Computed properties of Ba3SeTe2 (P3m1)

Ba3SeTe2 was modelled from Ca3SeTe2 (P-6m2; itself a randomly generated crystal) by replacing Ca by Pb, then replacing Pb by Ba, then rearranging the Se and Te atoms into a pattern of space group P3m1.

Structure relaxed by PBEsol in the program Quantum ESPRESSO. Also run on that structure: the hybrid HSE06 (VASP). Relaxed separately: the machine-learned potential PET-OMat-S.

Computing times, on virtual CPUs of a shared server
Method | k-points | One run
PBEsol (Quantum ESPRESSO) | 6×6×1 | 3.1 min on 4 CPUs
GLLB-SC (GPAW) | 6×6×1 | not given
HSE06 (VASP) | 4×4×1 | not given
PET-OMat-S | n/a | under 1 s on 1 CPU
One run is the wall time to compute the 12-atom cell from scratch, at fixed geometry with those k-points, plus any analysis of its bands, orbitals and charges, which differs between methods.

Spin-orbit coupling is left out of the properties listed below, though the crystal holds Te.

data_Ba3SeTe2
_symmetry_space_group_name_H-M 'P3m1'
_symmetry_Int_Tables_number 156
_cell_length_a 4.727
_cell_length_b 4.727
_cell_length_c 24.585
_cell_angle_alpha 90
_cell_angle_beta 90
_cell_angle_gamma 120
loop_
_atom_site_label
_atom_site_fract_x
_atom_site_fract_y
_atom_site_fract_z
Ba1 0.3333 0.6667 0.0762
Ba2 0.3333 0.6667 0.593
Ba3 0 0 0.2476
Ba4 0 0 0.7463
Ba5 0.3333 0.6667 0.4188
Ba6 0.3333 0.6667 0.9182
Se1 0 0 0.9972
Te1 0 0 0.5058
Te2 0.6667 0.3333 0.1614
Se2 0.6667 0.3333 0.6684
Te3 0.6667 0.3333 0.3338
Te4 0.6667 0.3333 0.8331

Method | Band gap (eV) | Formation energy (eV/atom) | Volume per atom (Å³) | Bulk modulus (GPa)
PBEsol | 1.60 | −1.811 | 39.65 | n/a
HSE06 | 2.39 | n/a | n/a | n/a
PET-OMat-S | n/a | −1.821 | 42.16 | 30

In PBEsol the gap is indirect; the valence edge is mainly Te p; the conduction edge is mainly Ba d. GLLB-SC in the program GPAW disagrees on the band gap, giving 3.42 eV.

At 0 K, PET-OMat-S finds no imaginary vibration in a supercell of 48 atoms. In PBEsol another ordering, of space group P-6m2, lies 5 meV/atom lower.